Relaxed point defects in Ag2HgGeTe4 (I-42m)

Each is one defect in a periodic cell, named by the atoms that it adds and removes. Nearby atoms may have rearranged, and its site needn't be the most stable one. Unless it was free, the lattice is the bulk crystal's, which may come from another functional.

Ag in place of one Te atom (Ag13Ge6Hg6Te23, charge -1), relaxed in r2SCAN+rVV10:
48
Lattice="3.1669 -9.5007 -6.3101 3.1669 9.5007 -6.3101 9.5007 -3.1669 6.3101" pbc="T T T"
Ag 6.355 -3.098 -9.364
Te 7.834 -4.845 -7.867
Te 11.224 -1.583 -7.852
Te 4.893 -1.407 -7.771
Te 4.896 4.727 -7.738
Ag 6.952 2.841 -6.953
Ge 6.361 0.365 -6.368
Ge 6.317 -6.287 -6.288
Hg 15.788 -3.114 -6.285
Ge 12.678 -0.012 -6.267
Hg 9.3 -3.019 -6.208
Ge 6.356 6.351 -6.181
Te 11.118 1.537 -4.961
Te 7.862 4.684 -4.896
Te 7.961 -7.691 -4.804
Te 11.126 -4.756 -4.726
Te 4.974 -4.693 -4.716
Te 7.696 -1.291 -4.686
Te 4.847 7.894 -4.663
Te 14.102 -1.527 -4.632
Te 4.712 1.422 -4.526
Ag 3.103 -6.105 -3.427
Ag 6.7 -9.601 -3.342
Ag 9.636 0.025 -3.254
Ag 12.696 2.927 -3.194
Ag 9.502 6.129 -3.178
Ag 6.354 3.171 -3.135
Ag 9.496 -6.179 -3.004
Ag 6.587 -3.179 -3.011
Ag 12.613 -3.225 -2.994
Ag 3.079 -0.105 -2.931
Te 10.988 -8.027 -1.553
Te 8.11 1.695 -1.617
Te 11.089 4.551 -1.567
Hg 6.259 -7.492 -1.516
Te 4.68 -1.767 -1.539
Te 10.958 -1.634 -1.509
Te 1.633 1.741 -1.538
Te 7.946 -4.733 -1.279
Hg 6.384 0.023 -0.094
Hg 12.61 -6.223 -0.026
Ge 9.469 -3.149 0.044
Ge 9.455 3.24 0.037
Hg 12.538 -0.072 0.25
Te 7.96 -1.692 1.62
Te 10.926 -4.635 1.674
Te 10.948 1.819 1.663
Ag 9.472 0.019 3.115

Ag in place of one Te atom (Ag13Ge6Hg6Te23, charge -3), relaxed in r2SCAN+rVV10:
48
Lattice="3.1669 -9.5007 -6.3101 3.1669 9.5007 -6.3101 9.5007 -3.1669 6.3101" pbc="T T T"
Te 7.954 -1.369 -10.828
Ag 6.311 -3.044 -9.353
Ag 6.867 0.566 -8.921
Te 7.916 -4.826 -7.965
Te 11.194 -1.464 -7.919
Te 5.006 4.848 -7.883
Te 4.711 -1.636 -7.584
Ge 6.405 0.089 -6.384
Ge 6.397 -6.248 -6.325
Hg 9.433 -3.02 -6.327
Hg 3.295 3.203 -6.305
Ge 12.477 0.076 -6.046
Ge 6.454 6.189 -5.941
Te 10.776 1.838 -5.019
Te 8.198 4.384 -5.01
Te 7.973 -7.643 -4.76
Te 5.001 -4.629 -4.833
Te 11.278 -4.661 -4.7
Te 4.867 1.449 -4.655
Te 7.794 -1.441 -4.648
Te 14.379 -1.425 -4.53
Ag 9.615 0.115 -3.251
Ag 9.405 6.15 -3.262
Ag 3.528 -6.164 -3.158
Ag 12.55 2.911 -3.159
Ag 6.5 3.186 -3.203
Ag 6.499 -9.22 -3.069
Ag 9.611 -6.109 -3.09
Ag 3.287 -0.134 -3.059
Ag 6.575 -3.255 -2.961
Ag 12.864 -3.129 -2.955
Te 11.032 -1.582 -1.565
Te 1.778 1.694 -1.573
Te 11.022 4.625 -1.552
Te 10.831 -8.121 -1.545
Te 8.081 1.678 -1.497
Hg 5.633 -7.011 -1.401
Te 4.687 -1.839 -1.45
Te 8.077 -4.741 -1.284
Hg 12.62 -12.594 -0.007
Hg 12.249 -6.322 0.024
Ge 9.519 -3.066 0.035
Hg 6.314 -0.031 -0.039
Ge 9.506 3.23 0.087
Te 11.034 1.745 1.624
Te 8.003 -1.652 1.662
Te 10.842 -4.569 1.769
Ag 9.54 0.037 3.234

Hg in place of one Ge atom (Ag12Ge5Hg7Te24, charge -2), loosely relaxed in r2SCAN+rVV10:
48
Lattice="3.1669 -9.5007 -6.3101 3.1669 9.5007 -6.3101 9.5007 -3.1669 6.3101" pbc="T T T"
Ag 6.345 -3.251 -9.547
Te 4.809 -1.568 -8.061
Te 7.911 1.539 -8.033
Te 7.801 -4.854 -7.872
Te 11.193 -1.561 -7.862
Te 4.872 4.828 -7.87
Ge 6.292 -6.29 -6.296
Hg 15.748 -3.113 -6.254
Hg 6.276 0.043 -6.299
Ge 12.603 0.001 -6.296
Ge 6.313 6.354 -6.292
Hg 9.345 -3.089 -6.232
Hg 3.201 3.138 -6.229
Te 7.808 -7.803 -4.781
Te 4.843 -4.752 -4.774
Te 11.134 -4.849 -4.811
Te 14.087 -1.424 -4.672
Te 11.172 1.519 -4.733
Te 7.814 4.877 -4.734
Te 4.844 7.838 -4.72
Te 7.852 -1.528 -4.56
Te 4.757 1.612 -4.56
Ag 6.426 -9.545 -3.15
Ag 9.535 -6.376 -3.2
Ag 3.22 -6.287 -3.213
Ag 12.624 -3.218 -3.204
Ag 6.412 -3.268 -3.05
Ag 9.607 -0.052 -3.144
Ag 3.147 -0.023 -3.125
Ag 12.703 3.145 -3.124
Ag 6.378 3.211 -3.095
Te 10.951 -8.067 -1.563
Te 4.657 -1.732 -1.601
Te 8.082 1.671 -1.644
Te 10.997 4.627 -1.557
Te 8.12 -4.71 -1.51
Te 11.057 -1.715 -1.535
Te 1.661 1.66 -1.528
Hg 12.662 -6.252 -0.166
Hg 6.262 -6.346 -0.101
Hg 6.31 0.056 -0.103
Ge 9.535 -3.145 0.027
Ge 9.467 3.165 0.002
Te 8.006 -1.648 1.539
Te 10.928 1.663 1.541
Te 10.984 -4.657 1.591
Ag 6.383 -3.184 3.13
Ag 9.508 -0.031 3.189

Hg in place of one Ge atom (Ag12Ge5Hg7Te24, charge -1, atomic moments summing to 0.7 μB), relaxed in r2SCAN+rVV10:
48
Lattice="3.1669 -9.5007 -6.3101 3.1669 9.5007 -6.3101 9.5007 -3.1669 6.3101" pbc="T T T"
Ag 6.334 -3.235 -9.547
Te 4.789 -1.574 -8.042
Te 7.911 1.545 -8.021
Te 7.797 -4.833 -7.881
Te 11.172 -1.551 -7.871
Te 4.872 4.81 -7.872
Ge 6.297 -6.3 -6.313
Hg 6.278 0.045 -6.314
Ge 12.604 -0.004 -6.303
Ge 6.315 6.345 -6.295
Hg 9.353 -3.09 -6.233
Hg 15.755 -3.111 -6.243
Hg 3.207 3.147 -6.215
Te 7.82 -7.803 -4.793
Te 11.14 -4.855 -4.811
Te 4.855 -4.756 -4.785
Te 14.092 -1.422 -4.664
Te 11.176 1.511 -4.733
Te 7.815 4.872 -4.729
Te 4.848 7.835 -4.718
Te 7.85 -1.52 -4.562
Te 4.768 1.595 -4.552
Ag 6.421 -9.526 -3.164
Ag 9.533 -6.37 -3.201
Ag 3.235 -6.276 -3.219
Ag 12.619 -3.218 -3.207
Ag 6.412 -3.261 -3.062
Ag 9.617 -0.06 -3.139
Ag 3.15 -0.023 -3.112
Ag 12.706 3.137 -3.12
Ag 6.373 3.214 -3.086
Te 10.946 -8.062 -1.568
Te 4.657 -1.739 -1.601
Te 8.082 1.665 -1.648
Te 11.007 4.638 -1.565
Te 8.107 -4.71 -1.524
Te 11.069 -1.716 -1.529
Te 1.65 1.658 -1.541
Hg 6.266 -6.341 -0.082
Hg 12.642 -6.261 -0.138
Hg 6.316 0.043 -0.101
Ge 9.527 -3.152 0.024
Ge 9.479 3.167 -0.017
Te 8.005 -1.656 1.54
Te 10.925 1.664 1.548
Te 10.984 -4.657 1.598
Ag 6.374 -3.175 3.138
Ag 9.497 -0.027 3.188

Ge in place of one Te atom (Ag12Ge7Hg6Te23, charge -2), relaxed in r2SCAN+rVV10:
48
Lattice="3.1669 -9.5007 -6.3101 3.1669 9.5007 -6.3101 9.5007 -3.1669 6.3101" pbc="T T T"
Hg 6.336 0.024 -12.473
Ag 6.4 -3.142 -9.48
Ag 6.344 3.184 -9.272
Ag 9.549 0.027 -9.216
Ge 7.687 1.356 -8.263
Te 7.822 -4.901 -7.88
Te 11.28 -1.572 -7.902
Te 4.885 -1.506 -7.856
Te 4.779 4.919 -7.895
Hg 9.088 2.857 -6.721
Ge 6.469 0.159 -6.494
Ge 6.312 -6.321 -6.257
Hg 9.421 -3.087 -6.33
Ge 12.649 -0.022 -6.257
Hg 3.184 3.143 -6.31
Ge 6.29 6.334 -6.256
Te 11.172 -4.831 -4.751
Te 7.737 -1.455 -4.757
Te 4.879 1.458 -4.77
Te 11.142 1.524 -4.832
Te 7.822 4.824 -4.787
Te 7.797 -7.814 -4.677
Te 4.819 -4.852 -4.686
Te 14.195 -1.401 -4.633
Te 4.961 7.909 -4.63
Ag 9.537 -0.032 -3.255
Ag 3.217 -0.036 -3.179
Ag 6.365 3.144 -3.18
Ag 12.563 3.195 -3.178
Ag 9.522 -6.311 -3.134
Ag 6.404 -3.222 -3.101
Ag 12.722 -3.209 -3.148
Te 4.656 -1.732 -1.563
Te 11.007 -1.69 -1.607
Te 8.08 1.673 -1.608
Te 10.983 -8.045 -1.548
Te 8.016 -4.704 -1.475
Te 1.726 1.637 -1.54
Te 10.987 4.7 -1.51
Hg 12.659 -6.299 -0.018
Ge 9.501 -3.146 -0.025
Hg 6.278 0.068 -0.047
Ge 9.498 3.178 0.02
Te 8.059 -1.612 1.542
Te 10.951 -4.625 1.594
Te 11.003 1.71 1.597
Ag 6.404 -3.209 3.012
Ag 9.564 -0.009 3.223

Ge in place of one Te atom (Ag12Ge7Hg6Te23, charge -1, atomic moments summing to 0.6 μB), loosely relaxed in r2SCAN+rVV10:
48
Lattice="3.1669 -9.5007 -6.3101 3.1669 9.5007 -6.3101 9.5007 -3.1669 6.3101" pbc="T T T"
Ag 6.359 -3.167 -9.457
Ge 7.748 1.384 -8.156
Te 7.83 -4.901 -7.904
Te 11.171 -1.489 -7.883
Te 4.904 4.788 -7.866
Te 4.883 -1.503 -7.839
Hg 9.116 2.909 -6.626
Ge 6.44 0.144 -6.444
Ge 6.316 -6.316 -6.292
Hg 9.399 -3.124 -6.302
Hg 15.796 -3.12 -6.253
Ge 12.63 0.02 -6.271
Ge 6.324 6.338 -6.254
Te 4.879 1.481 -4.763
Te 11.159 1.554 -4.8
Te 7.831 -7.773 -4.717
Te 4.864 -4.799 -4.733
Te 11.179 -4.809 -4.75
Te 7.754 -1.436 -4.741
Te 14.137 -1.438 -4.674
Te 7.837 4.86 -4.748
Te 4.861 7.865 -4.698
Ag 3.233 -0.029 -3.181
Ag 9.568 -0.031 -3.249
Ag 6.39 3.139 -3.167
Ag 6.35 -9.443 -3.096
Ag 3.273 -6.363 -3.142
Ag 9.533 -6.293 -3.129
Ag 6.429 -3.209 -3.095
Ag 12.714 -3.212 -3.109
Ag 12.688 3.088 -3.103
Te 10.983 -8.048 -1.565
Te 4.658 -1.73 -1.568
Te 10.985 -1.704 -1.581
Te 1.725 1.646 -1.569
Te 8.08 1.652 -1.611
Te 11.006 4.641 -1.568
Te 8.013 -4.71 -1.471
Hg 12.599 -6.27 -0.021
Ge 9.479 -3.157 0.007
Hg 6.309 0.032 -0.047
Hg 12.633 -0.021 0.024
Ge 9.477 3.188 0.005
Te 10.939 -4.626 1.63
Te 8.025 -1.642 1.577
Te 10.974 1.722 1.586
Ag 6.355 -3.17 3.144
Ag 9.551 -0.014 3.197

Ge in place of one Ag atom (Ag11Ge7Hg6Te24, charge +3), loosely relaxed in r2SCAN+rVV10:
48
Lattice="3.1669 -9.5007 -6.3101 3.1669 9.5007 -6.3101 9.5007 -3.1669 6.3101" pbc="T T T"
Ag 6.402 -3.205 -9.497
Te 7.803 1.515 -7.968
Te 4.881 -1.594 -7.865
Te 4.886 4.735 -7.863
Te 7.751 -4.86 -7.796
Te 11.207 -1.496 -7.836
Ge 6.336 -6.434 -6.263
Hg 9.47 -3.162 -6.288
Ge 6.199 0.021 -6.298
Te 7.735 -1.451 -4.765
Te 11.095 1.52 -4.75
Te 7.872 -7.801 -4.688
Te 4.745 -4.854 -4.737
Te 11.268 -4.755 -4.733
Te 14.194 -1.47 -4.692
Te 4.854 1.561 -4.692
Te 7.796 4.828 -4.667
Te 4.918 7.758 -4.741
Ag 6.401 -9.525 -3.175
Ge 3.166 -6.324 -3.167
Ag 9.633 -6.313 -3.202
Ag 6.305 -3.203 -3.167
Ag 3.193 -0.003 -3.19
Ag 9.459 -0.039 -3.205
Ag 12.708 3.045 -3.137
Ag 9.516 6.306 -3.124
Ag 12.782 -3.179 -3.036
Ag 6.327 3.186 -3.01
Te 8.074 -4.648 -1.67
Te 11.011 -8.085 -1.627
Te 4.69 -1.656 -1.606
Te 10.913 -1.748 -1.644
Te 1.7 1.687 -1.611
Te 8.071 1.684 -1.583
Te 11.036 4.605 -1.589
Hg 12.349 -6.143 -0.125
Hg 0.147 -0.106 -0.126
Ge 9.457 -9.398 0.013
Hg 6.384 -6.118 0.006
Ge 3.298 -3.155 -0.003
Ge 9.424 -3.144 0.006
Hg 6.363 0.035 -0.023
Ge 9.5 3.195 0.01
Hg 12.446 -0.201 0.096
Te 10.883 -4.583 1.647
Te 7.973 -1.675 1.587
Te 11.006 1.726 1.572
Ag 9.55 -0.02 3.079

Ge in place of one Ag atom (Ag11Ge7Hg6Te24, charge +1), relaxed in r2SCAN+rVV10:
48
Lattice="3.1669 -9.5007 -6.3101 3.1669 9.5007 -6.3101 9.5007 -3.1669 6.3101" pbc="T T T"
Ag 6.362 -3.244 -9.414
Te 7.852 -4.913 -7.879
Te 4.893 -1.488 -7.904
Te 11.143 -1.476 -7.938
Te 4.872 4.797 -7.84
Te 7.909 1.369 -7.674
Ge 6.302 -6.325 -6.321
Hg 9.46 -3.118 -6.327
Ge 6.333 6.37 -6.261
Ge 6.306 -0.073 -6.196
Te 4.804 -4.68 -4.912
Te 11.255 -4.756 -4.764
Te 14.163 -1.369 -4.799
Te 7.765 -7.758 -4.702
Te 4.879 1.513 -4.701
Te 11.191 1.49 -4.683
Te 7.779 4.886 -4.669
Te 4.756 7.811 -4.745
Te 7.73 -1.608 -4.63
Ag 9.598 -6.308 -3.275
Ag 6.265 -9.501 -3.224
Ge 3.33 -6.348 -3.151
Ag 12.798 -3.102 -3.15
Ag 9.49 -0.082 -3.243
Ag 3.233 -0.027 -3.172
Ag 6.419 3.11 -3.082
Ag 6.282 -3.345 -3.002
Te 10.958 -8.067 -1.664
Te 8.092 -4.742 -1.561
Te 4.654 -1.704 -1.554
Te 10.965 -1.741 -1.612
Te 8.089 1.618 -1.568
Te 1.715 1.667 -1.617
Te 11.006 4.605 -1.616
Hg 12.418 -6.153 -0.197
Ge 9.407 -9.441 -0.056
Ge 9.441 -3.133 0.011
Hg 12.558 -0.105 0.037
Hg 6.277 0.069 -0.001
Ge 9.499 3.186 0
Hg 6.365 -6.241 0.114
Te 10.941 -4.577 1.604
Te 7.974 -1.648 1.569
Te 10.988 1.708 1.576
Ag 9.549 -0.031 3.125
Ag 9.598 -6.382 3.16
Ag 6.362 -3.163 3.178
Hg 9.488 -3.154 6.205

Ge in place of one Ag atom (Ag11Ge7Hg6Te24, charge +2, atomic moments summing to 0.7 μB), relaxed in r2SCAN+rVV10:
48
Lattice="3.1669 -9.5007 -6.3101 3.1669 9.5007 -6.3101 9.5007 -3.1669 6.3101" pbc="T T T"
Ag 6.375 -3.201 -9.476
Te 4.881 -1.543 -7.875
Te 11.189 -1.5 -7.879
Te 7.785 -4.87 -7.841
Te 7.851 1.444 -7.841
Te 4.86 4.781 -7.831
Ge 6.329 -6.388 -6.291
Hg 9.469 -3.15 -6.302
Ge 6.252 -0.013 -6.253
Te 4.786 -4.775 -4.835
Te 14.172 -1.45 -4.76
Te 7.838 -7.777 -4.696
Te 11.251 -4.763 -4.736
Te 7.745 -1.505 -4.708
Te 4.864 1.541 -4.694
Te 11.137 1.51 -4.738
Te 7.789 4.839 -4.674
Te 4.87 7.793 -4.727
Ag 6.371 -9.507 -3.181
Ge 3.225 -6.322 -3.163
Ag 9.618 -6.317 -3.207
Ag 3.211 -0.015 -3.184
Ag 9.485 -0.041 -3.214
Ag 6.301 -3.255 -3.114
Ag 12.783 -3.144 -3.083
Ag 12.723 3.071 -3.145
Ag 9.522 6.302 -3.141
Ag 6.352 3.159 -3.032
Te 10.995 -8.086 -1.637
Te 8.078 -4.68 -1.625
Te 4.673 -1.684 -1.585
Te 10.936 -1.738 -1.622
Te 1.711 1.676 -1.615
Te 8.075 1.66 -1.577
Te 11.018 4.603 -1.594
Hg 12.379 -6.15 -0.152
Hg 0.092 -0.069 -0.115
Ge 9.441 -9.429 -0.017
Hg 6.364 -6.182 0.023
Ge 3.238 -3.149 0.022
Ge 9.433 -3.14 0.011
Hg 6.32 0.048 -0.022
Ge 9.49 3.193 0.01
Hg 12.492 -0.144 0.08
Te 10.907 -4.585 1.631
Te 7.97 -1.666 1.575
Te 10.983 1.721 1.585
Ag 9.546 -0.037 3.101

Hg in place of one Ag atom (Ag31Ge16Hg17Te64, charge +1), relaxed in r2SCAN+rVV10:
128
Lattice="0 -12.6677 -12.6201 -12.6677 0 -12.6201 12.6677 0 -12.6201" pbc="T T T"
Te 1.568 -11.209 -33.074
Hg -3.289 -9.571 -31.425
Te -1.468 -11.184 -29.964
Te 4.869 -11.2 -29.969
Te 1.446 -7.796 -29.946
Ag -6.341 -9.511 -28.382
Ag 0.007 -9.518 -28.361
Ag 6.352 -9.531 -28.386
Ag -3.145 -6.326 -28.4
Ag 0.002 -3.199 -28.392
Te -4.651 -10.996 -26.823
Te 1.695 -11.006 -26.817
Te 8.036 -11.001 -26.803
Te -1.68 -8.015 -26.818
Te 4.666 -8.027 -26.826
Te 1.692 -4.668 -26.819
Ge -3.173 -9.5 -25.27
Ge 3.159 -9.493 -25.271
Hg 0.036 -0.056 -25.253
Hg 6.294 -12.656 -25.182
Hg -0.032 -12.646 -25.189
Hg -6.344 -6.314 -25.178
Hg -0.017 -6.321 -25.185
Hg 6.29 -6.297 -25.208
Te -8.03 -10.958 -23.653
Te 4.612 -10.959 -23.654
Te 10.945 -11.016 -23.707
Te -4.632 -8.023 -23.673
Te 1.696 -8.025 -23.671
Te 8.011 -8.016 -23.675
Te -1.717 -4.63 -23.652
Te 1.696 -1.714 -23.662
Te -1.716 -10.956 -23.649
Te 4.616 -4.624 -23.642
Hg -12.645 -9.493 -22.073
Ag -6.292 -9.511 -22.105
Ag 0.019 -9.504 -22.102
Ag 6.33 -9.496 -22.11
Ag -3.158 -6.356 -22.078
Ag 3.17 -6.359 -22.083
Ag -9.493 -6.344 -22.053
Ag 0.014 -3.195 -22.095
Ag -3.161 -0.025 -22.051
Te -4.834 -11.191 -20.512
Te 1.492 -11.187 -20.515
Te 7.797 -11.194 -20.528
Te -7.783 -7.827 -20.525
Te -1.475 -7.834 -20.512
Te 4.852 -7.832 -20.507
Te -4.841 -4.85 -20.522
Te 1.496 -4.86 -20.508
Te 7.827 -4.849 -20.509
Te -1.476 -1.512 -20.509
Te 4.844 -1.499 -20.505
Te 11.104 -7.813 -20.447
Ge -6.339 -12.662 -18.966
Ge -0.002 -12.661 -18.957
Ge -6.331 -6.318 -18.958
Ge -0.01 -6.33 -18.959
Ge 6.322 -6.328 -18.962
Hg -3.188 -9.474 -18.884
Hg 3.137 -9.491 -18.883
Hg -3.209 -3.166 -18.87
Hg 3.136 -3.16 -18.879
Hg -9.507 -3.136 -18.867
Hg 9.473 -3.134 -18.881
Ge -0.035 -0.006 -18.95
Hg -9.437 -9.4 -18.819
Te -1.478 -11.193 -17.366
Te 4.866 -11.187 -17.364
Te -7.805 -4.859 -17.36
Te 4.864 -4.853 -17.361
Te 11.192 -4.862 -17.371
Te -1.465 -4.847 -17.363
Te -4.886 -7.793 -17.342
Te 1.458 -7.785 -17.346
Te 7.775 -7.775 -17.32
Te -4.878 -1.456 -17.339
Te 7.776 -1.457 -17.338
Te 1.454 -1.446 -17.347
Ag -3.16 -12.665 -15.803
Ag 0.011 -9.523 -15.803
Ag -9.475 -6.339 -15.783
Ag -3.152 -6.327 -15.809
Ag 3.194 -6.339 -15.8
Ag -6.325 -3.187 -15.771
Ag 0.015 -3.178 -15.772
Ag 6.339 -3.188 -15.77
Ag -3.152 -0.004 -15.781
Ag 3.188 -0.009 -15.781
Te 1.685 -11.005 -14.219
Te -1.67 -8.018 -14.23
Te 4.645 -8.019 -14.186
Te -4.642 -4.67 -14.202
Te 1.699 -4.667 -14.21
Te 8.019 -4.662 -14.197
Te -8.01 -1.685 -14.207
Te -1.676 -1.69 -14.202
Te 4.661 -1.694 -14.203
Te 10.979 -1.692 -14.222
Ge -3.182 -9.459 -12.658
Ge 3.168 -9.529 -12.656
Ge -9.498 -3.169 -12.653
Ge -3.189 -3.151 -12.652
Hg -0.113 -6.232 -12.639
Ge 3.16 -3.162 -12.643
Ge 9.495 -3.165 -12.645
Hg -6.346 0.001 -12.586
Te 1.703 -7.955 -11.115
Te 1.699 -1.682 -11.054
Te 8.036 -1.681 -11.052
Te -1.722 -4.587 -11.012
Te 4.616 -4.63 -11.028
Te -4.646 -1.687 -11.044
Ag -3.179 -6.337 -9.494
Ag -6.321 -3.168 -9.472
Ag 6.355 -3.166 -9.492
Ag 0.031 -3.144 -9.47
Ag -9.481 -0.026 -9.499
Ag -3.156 -0.019 -9.466
Ag 3.174 -0.018 -9.456
Te 1.492 -4.844 -7.89
Te -1.481 -1.494 -7.884
Te 4.858 -1.505 -7.895
Ge 0.014 -6.32 -6.331
Ge 6.319 -0.006 -6.335
Te 1.446 -1.465 -4.717
Ag 3.189 -0.011 -3.187

Ag in place of one Hg atom (Ag33Ge16Hg15Te64, charge -1), relaxed in r2SCAN+rVV10:
128
Lattice="0 -12.6677 -12.6201 -12.6677 0 -12.6201 12.6677 0 -12.6201" pbc="T T T"
Te 1.49 -11.194 -33.147
Hg 3.132 -9.506 -31.501
Te -1.47 -11.196 -29.984
Te 4.868 -11.195 -29.984
Te 1.459 -7.789 -29.966
Ag -6.324 -9.53 -28.402
Ag 0.008 -9.518 -28.401
Ag 6.34 -9.522 -28.387
Ag -3.143 -6.336 -28.416
Ag -0.022 -3.159 -28.358
Te -4.65 -11.01 -26.809
Te 1.687 -11.003 -26.821
Te 8.032 -10.993 -26.817
Te -1.667 -8.02 -26.817
Te 4.658 -8.023 -26.82
Te 1.693 -4.654 -26.82
Ge -3.171 -9.499 -25.272
Ge 3.163 -9.5 -25.27
Hg -6.399 -12.661 -25.178
Hg -0.02 -12.658 -25.182
Hg 6.354 -12.656 -25.176
Ag 12.641 -12.653 -25.206
Ge 9.518 -9.523 -25.237
Hg -0.019 -6.283 -25.182
Hg 6.318 -6.327 -25.152
Ge 3.135 -3.144 -25.235
Te 4.624 -10.966 -23.657
Te 11 -11 -23.708
Te -4.64 -8.032 -23.672
Te 1.693 -8.026 -23.677
Te 8.032 -8.029 -23.672
Te 4.62 -4.63 -23.657
Te 1.642 -1.654 -23.732
Te -8.069 -10.952 -23.648
Te -1.715 -10.965 -23.649
Te -1.731 -4.618 -23.648
Ag 9.533 -12.663 -22.125
Ag -6.325 -9.512 -22.108
Ag 0.018 -9.505 -22.098
Ag 6.358 -9.51 -22.098
Ag -9.494 -6.357 -22.084
Ag -3.164 -6.36 -22.085
Ag 3.169 -6.351 -22.081
Ag 9.51 -6.36 -22.082
Ag -6.315 -3.171 -22.1
Ag 0.033 -3.151 -22.13
Ag 3.14 -0.055 -22.122
Te -4.843 -11.184 -20.506
Te 1.494 -11.187 -20.505
Te 7.84 -11.204 -20.529
Te -7.813 -7.839 -20.505
Te -1.481 -7.839 -20.503
Te 4.854 -7.839 -20.508
Te 11.2 -7.848 -20.522
Te -4.837 -4.854 -20.507
Te 7.831 -4.853 -20.51
Te 1.482 -4.843 -20.525
Te -1.48 -1.498 -20.522
Te 4.842 -1.493 -20.525
Ge 6.33 -12.658 -18.963
Ge -6.338 -6.333 -18.958
Ge 0.004 -6.333 -18.965
Ge 6.331 -6.334 -18.963
Ge -0.006 0 -18.967
Hg -3.172 -9.506 -18.854
Hg 3.153 -9.488 -18.852
Hg 9.48 -9.491 -18.898
Hg 3.149 -3.159 -18.89
Hg 9.48 -3.162 -18.852
Hg -9.535 -3.143 -18.858
Hg -3.175 -3.14 -18.876
Te -7.805 -4.86 -17.359
Te -1.472 -4.868 -17.366
Te 4.865 -4.859 -17.366
Te -1.465 -11.205 -17.34
Te 4.854 -11.21 -17.348
Te -4.877 -7.798 -17.34
Te 1.442 -7.8 -17.333
Te 7.795 -7.799 -17.349
Te 11.214 -4.853 -17.349
Te -4.888 -1.464 -17.342
Te 1.456 -1.463 -17.346
Te 7.8 -1.442 -17.336
Ag -9.485 -6.332 -15.78
Ag -3.145 -6.346 -15.779
Ag 3.18 -6.338 -15.796
Ag -6.335 -3.188 -15.76
Ag 0.005 -3.197 -15.78
Ag 6.343 -3.174 -15.786
Ag -3.157 -0.005 -15.794
Ag 3.187 -0.007 -15.793
Ag 3.154 -12.639 -15.747
Ag 0.029 -9.543 -15.748
Ag 9.537 -0.026 -15.75
Te -1.68 -8.04 -14.203
Te 4.669 -8.016 -14.214
Te -4.643 -4.67 -14.199
Te 1.685 -4.672 -14.193
Te 8.01 -4.676 -14.211
Te -8.026 -1.697 -14.202
Te -1.67 -1.688 -14.206
Te 4.666 -1.683 -14.196
Te 1.657 -11.022 -14.144
Te 11.014 -1.664 -14.148
Ge 3.152 -9.507 -12.684
Ge -3.171 -3.166 -12.652
Ge 3.165 -3.167 -12.653
Ge 9.503 -3.159 -12.684
Hg -0.024 -6.364 -12.563
Hg 6.313 -6.321 -12.586
Te 1.711 -8.037 -11.05
Te -4.64 -1.694 -11.055
Te -1.707 -4.631 -11.039
Te 4.622 -4.628 -11.031
Te 1.7 -1.695 -11.049
Te 8.044 -1.709 -11.048
Ag -0.002 -9.524 -9.513
Ag -6.323 -3.173 -9.48
Ag 0.018 -3.175 -9.477
Ag -3.17 -0.024 -9.457
Ag 3.175 -0.019 -9.458
Te 1.497 -4.854 -7.886
Te -1.478 -1.503 -7.885
Te 4.855 -1.505 -7.883
Ge -0.013 -6.333 -6.344
Ge -6.342 -0.008 -6.346
Ge -0.005 0.001 -6.333
Te 1.449 -1.454 -4.702
